Relaxed surfaces of TaNb38O40 (P4)

Miller indices refer to the conventional cell with roughly a = 15.2 Å, c = 4.2 Å. A slab's termination, or an adsorbate's site, needn't be the most stable one. Unless it was free, the lattice is the bulk crystal's, which may come from another functional.

A (120) slab (76 Nb, 80 O and 2 Ta atoms), relaxed in r2SCAN with the first 61 atoms held:
158
Lattice="4.2363 0 0 0 34.0024 0 0 0 28.2493" pbc="T T F"
Nb 2.111 4.713 11.645
Nb 0.008 21.709 11.645
O 2.125 21.708 11.642
Nb 0.006 2.61 11.903
O 2.126 2.618 11.911
O 4.231 19.619 11.902
Nb 2.112 0.523 12.166
Nb 0.006 17.525 12.169
O 2.126 17.533 12.162
O 4.2 15.442 12.414
Nb 0.006 32.428 12.424
O 2.126 32.43 12.433
Nb 0.023 13.328 12.575
O 2.137 13.346 12.712
Nb 2.111 30.336 12.692
O 4.2 11.235 12.938
Nb 0.009 28.244 12.947
O 2.126 28.246 12.951
O 2.126 9.147 13.207
Nb 0.006 9.155 13.205
Nb 2.109 26.155 13.208
O 4.231 7.061 13.47
Nb 0.008 24.067 13.472
O 2.125 24.064 13.473
Nb 0.009 4.969 13.737
O 2.126 4.972 13.735
Nb 2.109 21.972 13.732
O 4.231 2.878 13.997
Nb 0.012 19.873 13.999
O 2.13 19.88 13.998
Nb 0.012 0.78 14.25
O 2.13 0.781 14.257
Nb 2.112 17.789 14.257
O 2.137 15.669 14.524
Nb 0.023 15.806 14.506
O 4.231 32.693 14.519
Ta 1.774 13.601 14.779
O 3.803 13.601 14.779
Nb 0.008 30.602 14.779
O 2.125 30.602 14.779
O 2.137 11.533 15.034
O 4.231 28.511 15.039
Nb 0.023 11.396 15.052
Nb 2.112 9.413 15.302
Nb 0.012 26.422 15.308
O 2.13 26.421 15.301
Nb 0.012 7.329 15.56
O 2.13 7.322 15.56
O 4.231 24.324 15.562
Nb 2.109 5.23 15.826
Nb 0.009 22.233 15.821
O 2.126 22.229 15.823
Nb 0.008 3.135 16.087
O 2.125 3.138 16.086
O 4.231 20.141 16.088
Nb 2.109 1.047 16.35
Nb 0.006 18.046 16.354
O 2.126 18.055 16.351
O 4.2 15.966 16.62
Nb 0.009 32.96 16.611
O 2.126 32.958 16.607
O 2.167 1.69 6.652
O 0.66 33.277 6.783
O 2.12 21.095 7.418
Nb 0.002 20.953 7.558
Nb 2.092 3.455 7.665
O 4.235 18.977 7.723
Nb 4.169 1.997 7.833
Ta 2.016 0.172 8.014
O 2.118 16.962 8.025
Nb 0.007 16.939 8.135
O 2.229 31.925 8.196
Nb 0.04 32.137 8.225
O 4.235 14.879 8.271
O 2.118 12.804 8.533
O 2.128 27.713 8.45
Nb 0.007 12.805 8.64
Nb 2.156 29.87 8.594
O 4.233 10.714 8.787
Nb 0.015 27.742 8.82
O 2.116 8.622 9.033
Nb 0.004 8.632 9.135
Nb 2.129 25.664 9.103
O 2.123 23.582 9.177
O 4.229 6.535 9.289
Nb 0.008 23.525 9.336
Nb 2.118 21.461 9.419
O 2.095 4.44 9.516
Nb 4.214 4.472 9.531
Nb 0.002 19.351 9.761
O 4.227 2.335 9.908
O 2.12 19.37 9.856
Nb 0.006 0.266 10.044
Nb 2.106 17.243 10.02
O 2.131 0.247 10.095
Nb 0.007 15.145 10.291
O 0.012 32.155 10.328
O 2.122 15.162 10.397
Nb 2.109 13.051 10.528
Nb 0.024 30.085 10.487
O 2.142 30.081 10.601
Nb 0.005 10.968 10.796
O 0.004 28 10.844
O 2.121 10.973 10.909
Nb 2.105 8.867 11.035
Nb 0.005 25.904 11.037
O 2.124 25.913 11.113
Nb 4.236 6.824 11.32
O 2.117 6.795 11.418
O 4.234 23.819 11.375
O 2.061 13.865 16.813
Nb 2.117 30.89 16.963
O 4.182 11.784 17.126
Nb 4.181 13.938 17.125
O 2.123 28.779 17.076
Nb 0.005 28.771 17.173
O 2.124 9.654 17.409
Nb 0.004 9.725 17.502
Nb 2.118 26.706 17.465
O 2.12 24.603 17.58
O 4.226 7.611 17.658
Nb 0.003 24.622 17.7
O 2.122 5.512 17.921
Nb 0.004 5.524 18.005
Nb 2.113 22.533 17.973
O 2.115 20.421 18.112
O 4.233 3.422 18.196
Nb 4.233 20.455 18.225
O 2.121 1.353 18.418
Nb 2.099 18.34 18.532
Nb 0.002 1.324 18.556
O 4.235 33.206 18.73
O 2.097 16.194 18.837
Nb 2.082 14.113 18.874
Nb 4.216 16.287 18.886
Nb 0.003 31.033 18.946
O 2.121 31.099 18.964
Nb 4.206 12.039 19.175
O 0.001 29.024 19.222
Nb 2.1 9.945 19.422
Nb 0.004 26.928 19.364
O 2.12 26.95 19.462
Nb 4.231 7.846 19.69
O 2.091 12.089 19.665
O 4.236 24.884 19.716
Nb 2.114 5.778 19.934
Nb 0 22.791 19.866
O 2.115 22.813 19.963
O 2.119 7.913 20.09
Nb 0 3.704 20.222
O 4.228 20.789 20.248
Nb 2.118 1.635 20.429
Nb 4.23 18.7 20.423
O 2.106 18.733 20.497
O 2.121 3.78 20.609
O 4.216 16.757 20.734
Nb 0.003 33.641 20.675
O 2.12 33.75 21.128

A (100) slab (38 Nb, 40 O and 1 Ta atoms), relaxed in r2SCAN with the first 30 atoms held:
79
Lattice="4.2363 0 0 0 15.2063 0 0 0 29.5425" pbc="T T F"
Nb 0.008 6.43 12.147
O 2.125 6.432 12.145
Nb 2.111 14.034 12.153
O 4.231 1.754 12.732
Nb 0.008 9.356 12.727
O 2.125 9.358 12.729
Nb 2.109 4.68 13.316
Nb 0.009 12.278 13.317
O 2.126 12.281 13.319
Nb 0.008 0 13.9
O 2.125 0 13.9
O 4.232 7.603 13.9
Nb 0.009 2.928 14.484
O 2.126 2.925 14.482
Nb 2.109 10.526 14.484
O 2.125 5.848 15.072
Nb 0.008 5.85 15.074
O 4.231 13.452 15.068
Nb 2.111 1.172 15.648
Nb 0.008 8.777 15.654
O 2.125 8.774 15.656
O 4.231 4.096 16.238
Nb 0.012 11.704 16.243
O 2.13 11.7 16.237
Nb 2.109 7.019 16.823
Nb 0.006 14.626 16.823
O 2.126 14.621 16.817
Nb 0.006 2.342 17.414
O 2.126 2.346 17.404
O 4.231 9.941 17.408
O 2.119 13.09 7.26
Nb 0 13.345 7.617
Nb 2.115 5.735 7.653
O 2.118 1.16 8.02
Nb 4.233 1.1 8.123
O 4.234 8.694 8.198
O 2.122 4.023 8.643
Nb 0.004 4.159 8.694
Nb 2.116 11.754 8.776
Nb 0.006 7.016 9.135
O 2.123 6.994 9.21
O 4.235 14.57 9.21
Nb 2.116 2.239 9.75
Nb 0.004 9.908 9.719
O 2.122 9.912 9.726
Nb 0.001 12.787 10.335
O 4.233 5.258 10.444
O 2.119 12.887 10.432
Nb 0 0.637 10.926
O 2.119 0.556 10.981
Nb 2.113 8.2 10.963
O 2.12 3.507 11.541
Nb 0.002 3.503 11.568
O 4.232 11.108 11.575
Nb 0.016 5.25 18.013
O 2.13 5.267 17.976
Nb 2.097 12.854 17.971
O 4.162 0.591 18.526
Nb 0.01 8.195 18.605
O 2.13 8.209 18.58
O 2.142 11.097 19.139
Nb 2.109 3.565 19.181
Nb 0.027 11.086 19.207
O 0.005 6.407 19.737
Nb 0.032 14.018 19.741
O 2.183 13.998 19.806
O 2.164 1.715 20.346
Nb 0.019 1.813 20.384
Nb 2.121 9.368 20.48
O 2.127 4.633 20.889
Nb 4.221 4.55 20.913
O 0.021 12.324 20.882
Ta 1.67 0.026 21.315
Nb 0.022 7.606 21.324
O 2.129 7.634 21.537
O 3.928 15.162 21.686
Nb 0.016 10.673 21.925
O 0.027 2.928 21.969
O 2.131 10.612 22.128

A (210) slab (76 Nb, 80 O and 2 Ta atoms), relaxed in r2SCAN with the first 74 atoms held:
158
Lattice="4.2363 0 0 0 34.0024 0 0 0 29.8081" pbc="T T F"
O 2.137 7.837 11.656
Nb 2.111 12.562 11.893
Nb 0.008 29.559 11.897
O 2.125 29.556 11.895
Nb 0.012 17.263 12.148
O 4.231 0.259 12.154
O 2.13 17.259 12.154
Nb 0.023 4.873 12.359
O 2.137 4.993 12.427
Nb 2.111 21.972 12.424
O 4.2 9.693 12.675
Nb 0.009 26.682 12.676
O 2.126 26.678 12.675
Nb 0.009 14.388 12.943
O 2.126 14.389 12.939
Nb 2.109 31.387 12.938
Nb 0.006 2.095 13.197
O 2.126 2.084 13.198
O 4.231 19.093 13.204
Ta 1.774 6.8 13.463
O 3.803 6.8 13.463
Nb 0.008 23.802 13.463
O 2.125 23.802 13.463
Nb 0.006 11.506 13.729
O 2.126 11.517 13.728
O 4.231 28.511 13.723
Nb 2.109 16.216 13.988
Nb 0.009 33.215 13.983
O 2.126 33.214 13.987
O 4.2 3.908 14.251
Nb 0.009 20.921 14.25
O 2.126 20.926 14.251
O 2.137 8.608 14.5
Nb 2.111 25.631 14.502
Nb 0.023 8.728 14.568
O 4.231 13.341 14.772
Nb 0.012 30.341 14.778
O 2.13 30.344 14.772
Nb 2.111 1.039 15.034
Nb 0.008 18.044 15.03
O 2.125 18.047 15.031
O 2.137 5.764 15.27
O 4.231 22.755 15.292
Nb 0.023 5.696 15.391
O 2.126 27.467 15.547
Nb 2.112 10.464 15.558
Nb 0.006 27.468 15.558
Nb 0.008 15.168 15.82
O 2.125 15.169 15.817
O 4.231 32.173 15.817
Nb 0.006 2.874 16.075
O 2.126 2.87 16.083
Nb 2.109 19.877 16.079
Nb 0.006 24.59 16.337
O 2.126 24.582 16.334
O 4.2 7.588 16.355
Nb 0.012 12.286 16.602
O 2.13 12.292 16.606
Nb 2.112 29.296 16.6
Nb 0.008 0 16.863
O 2.125 0 16.863
O 4.232 17.001 16.863
Nb 2.112 4.706 17.127
Nb 0.012 21.716 17.125
O 2.13 21.71 17.121
Nb 0.006 9.412 17.39
O 2.126 9.42 17.393
O 4.2 26.414 17.371
Nb 2.109 14.126 17.648
O 2.126 31.132 17.644
Nb 0.006 31.129 17.652
O 4.231 1.829 17.91
Nb 0.008 18.835 17.907
O 2.125 18.834 17.909
O 2.119 0.642 7.406
Nb 0 0.759 7.611
O 2.119 31.706 8.191
Nb 2.113 14.78 8.413
Nb 4.233 31.699 8.397
O 4.232 2.457 8.526
O 2.111 7.417 8.501
O 2.122 19.45 8.494
Nb 0.007 19.51 8.663
Nb 4.225 7.146 8.878
O 2.124 28.733 8.998
O 4.229 11.871 9.147
Nb 0.018 28.802 9.133
Nb 2.115 33.518 9.128
Nb 0.011 16.435 9.345
O 2.13 16.566 9.253
Nb 0.009 4.204 9.588
O 2.123 4.184 9.564
O 4.235 21.245 9.584
O 2.123 25.884 9.789
Nb 2.106 8.878 9.911
Nb 0.019 25.866 9.936
Nb 0.01 13.588 9.973
O 2.126 13.639 10.056
O 4.232 30.617 10.084
Nb 2.119 18.406 10.24
Nb 0.009 1.311 10.301
O 2.125 1.297 10.365
O 4.202 6.051 10.569
Nb 0 22.954 10.672
O 2.118 22.956 10.652
Nb 0.007 10.778 10.781
O 2.125 10.771 10.753
Nb 2.123 27.69 10.759
Nb 0.002 32.468 11.085
O 2.12 32.469 11.104
O 4.233 15.444 11.151
Nb 2.107 3.179 11.322
Nb 4.235 7.974 11.446
Nb 0.004 20.107 11.352
O 2.122 20.111 11.441
O 4.232 24.826 11.671
Nb 0.023 6.559 18.246
Nb 2.097 23.495 18.207
O 2.138 6.593 18.275
O 4.226 11.231 18.343
Nb 0.041 28.208 18.444
O 2.171 28.233 18.426
Nb 0.006 15.956 18.71
O 2.123 15.96 18.66
Nb 2.106 32.954 18.687
O 2.149 3.676 18.947
O 4.229 20.665 18.933
Nb 0.033 3.691 19.031
Nb 4.206 25.299 19.243
O 2.085 25.38 19.228
Nb 2.107 8.565 19.251
Nb 0.008 13.013 19.465
O 2.125 12.999 19.488
O 0.027 30.084 19.451
O 2.149 0.767 19.738
Nb 0.034 0.855 19.819
O 0 5.425 19.848
Nb 2.117 17.755 19.899
O 2.097 22.501 19.951
Nb 4.214 22.573 19.974
Nb 0.001 10.083 20.119
Ta 1.97 27.178 20.195
O 4.234 14.79 20.472
O 2.175 31.911 20.521
Nb 2.106 2.568 20.62
Nb 0.005 19.578 20.602
Nb 0.057 31.965 20.593
Nb 2.113 11.393 20.838
O 2.119 19.56 20.828
O 4.198 24.274 20.874
O 2.111 9.382 21.11
Nb 0.162 29.018 21.224
O 2.364 29.041 21.182
Nb 0.002 16.501 21.396
O 0.001 33.701 21.406
O 2.118 16.61 21.605
O 0.868 27.215 21.767
Nb 2.082 30.752 22.144
